Relaxed structures from a DFT study of interstitial H in amorphous In-Ga-Zn oxide (In:Ga:Zn = 1:3:2)

They can include metastable forms and reference structures, such as a clean host or a free molecule. Learned potentials proposed many of the starting structures, and made any amorphous part.

A periodic cell (Ga36In12O96Zn24), relaxed in r2SCAN:
168
Lattice="12.808 0 0 0 12.808 0 0 0 12.808" pbc="T T T"
Zn 8.406 7.66 0.02
Zn 3.222 10.581 0.005
O 0.421 2.855 0.219
O 1.507 9.783 0.22
O 7.312 12.373 0.231
Ga 4.831 4.811 0.34
Ga 1.822 7.957 0.277
O 10.515 1.553 0.477
O 7.858 2.099 0.844
O 4.751 9.531 0.801
Ga 8.073 10.818 0.839
In 1.511 1.023 0.917
O 9.986 4.397 0.852
O 10.366 7.696 0.854
O 5.099 6.473 1.151
O 4.964 0.544 1.282
O 12.038 10.644 1.431
O 2.605 12.038 1.428
In 10.899 12.425 1.481
Ga 6.78 0.771 1.563
O 5.486 3.584 1.569
O 7.926 6.891 1.703
Ga 10.046 2.77 1.837
Zn 9.658 6.019 1.839
Ga 0.46 3.633 1.982
O 2.403 7.718 2.014
O 9.439 10.944 2.111
O 2.094 2.678 2.152
Zn 0.943 11.184 2.174
O 0.075 0.255 2.267
In 10.825 9.177 2.289
O 7.032 10.333 2.3
Ga 6.361 6.689 2.545
Ga 5.356 9.618 2.601
Ga 3.966 12.461 2.589
O 0.717 5.266 2.696
O 11.699 3.046 2.826
In 3.943 3.05 2.944
Zn 6.988 3.521 3.025
O 12.386 8.016 2.954
O 10.188 0.825 3.082
Zn 2.471 6.025 3.103
O 8.845 3.03 3.297
Ga 1.323 8.467 3.311
O 6.966 0.8 3.367
O 5.704 8.072 3.512
O 4.455 10.962 3.475
O 3.924 5.006 3.717
O 10.064 5.875 3.705
Ga 8.309 10.459 3.699
O 3.747 1.029 3.804
O 1.384 10.21 3.771
O 6.855 5.466 3.91
O 9.573 9.111 3.949
Ga 8.655 1.093 4.094
In 12.147 1.121 4.057
In 12.255 6.3 4.154
O 5.567 3.06 4.385
Zn 10.556 3.835 4.472
O 1.645 7.19 4.623
Ga 8.524 5.814 4.806
O 8.777 11.991 4.831
O 12.069 11.959 4.941
O 1.065 1.939 4.992
Zn 5.495 1.261 5.059
Ga 5.21 4.864 5.118
O 7.102 10.02 5.11
Ga 2.57 1.046 5.332
Ga 0.777 11.032 5.337
O 12.046 4.813 5.542
O 2.317 12.04 5.538
O 11.219 2.255 5.588
Zn 6.145 8.4 5.586
O 4.225 8.907 5.597
O 11.458 7.686 5.673
Ga 9.801 8.481 5.651
In 4.108 10.906 5.655
O 9.188 4.474 5.845
O 8.367 1.59 5.897
O 8.332 7.333 5.892
O 5.654 12.373 5.941
Ga 7.317 11.61 6.01
Zn 10.492 11.591 5.965
Zn 0.305 3.324 6.156
In 2.972 7.424 6.287
O 3.889 1.463 6.539
O 6.466 4.585 6.47
O 4.267 5.82 6.473
Zn 7.815 3.314 6.706
Ga 10.012 1.682 6.818
O 0.61 9.901 6.755
O 9.944 9.92 6.789
Ga 12.631 8.235 6.916
Zn 10.648 4.899 7.151
O 1.871 3.714 7.288
O 1.168 7.05 7.372
O 10.64 0.115 7.461
O 6.405 7.945 7.541
O 7.854 11.523 7.712
O 3.816 11.238 7.829
Ga 4.107 0.229 7.906
Ga 8.092 7.122 7.918
O 9.902 6.462 7.983
O 9.616 2.981 8.066
Zn 1.02 5.255 8.101
O 12.147 4.204 8.191
In 5.438 4.972 8.197
O 3.388 8.37 8.248
Ga 9.069 10.342 8.444
Ga 2.503 2.774 8.69
O 12.071 8.56 8.661
O 6.928 3.076 8.764
Ga 5.088 7.941 8.82
Zn 0.204 10.329 8.77
O 2.732 0.961 8.959
O 5.504 0.485 9.088
O 4.21 3.423 9.136
O 7.294 5.872 9.069
O 8.9 8.552 9.064
Ga 10.568 7.639 9.219
O 0.221 12.172 9.221
Ga 11.284 12.753 9.176
Zn 1.674 7.897 9.257
Ga 3.502 10.126 9.266
Zn 7.212 12.406 9.305
Ga 8.567 2.619 9.501
O 10.46 11.106 9.498
Ga 5.552 2.251 9.639
Ga 12.156 3.212 9.692
O 4.782 6.322 9.686
O 1.779 9.771 9.834
O 1.504 6.056 9.907
O 5.122 9.448 9.936
O 8.512 0.852 10.021
O 11.407 1.558 10.142
O 1.196 2.998 10.074
O 8.02 10.834 10.209
In 1.718 0.031 10.53
Zn 3.247 5.961 10.82
O 11.092 6.883 10.781
Zn 6.88 9.466 10.805
Ga 6.986 6.072 10.862
Zn 12.767 5.796 11.03
O 11.549 4.255 11.121
O 8.782 3.238 11.226
Ga 9.729 10.592 11.207
O 3.504 11.651 11.175
O 5.864 1.896 11.418
O 11.348 9.642 11.588
O 8.672 6.077 11.662
O 6.456 7.733 11.683
Zn 2.018 3.287 11.843
Ga 9.857 4.662 11.819
O 6.082 4.754 11.775
In 4.569 0.448 12.01
O 2.716 1.418 11.992
Zn 11.981 1.673 12.034
O 3.273 7.626 11.956
In 8.817 0.923 12.065
Ga 11.498 7.939 12.231
O 0.333 12.715 12.162
O 3.21 4.686 12.316
Zn 12.749 10.752 12.328
O 9.978 12.004 12.35
Zn 7.031 3.232 12.357
O 8.463 9.559 12.376
O 0.32 7.107 12.498
Ga 4.904 7.896 12.74
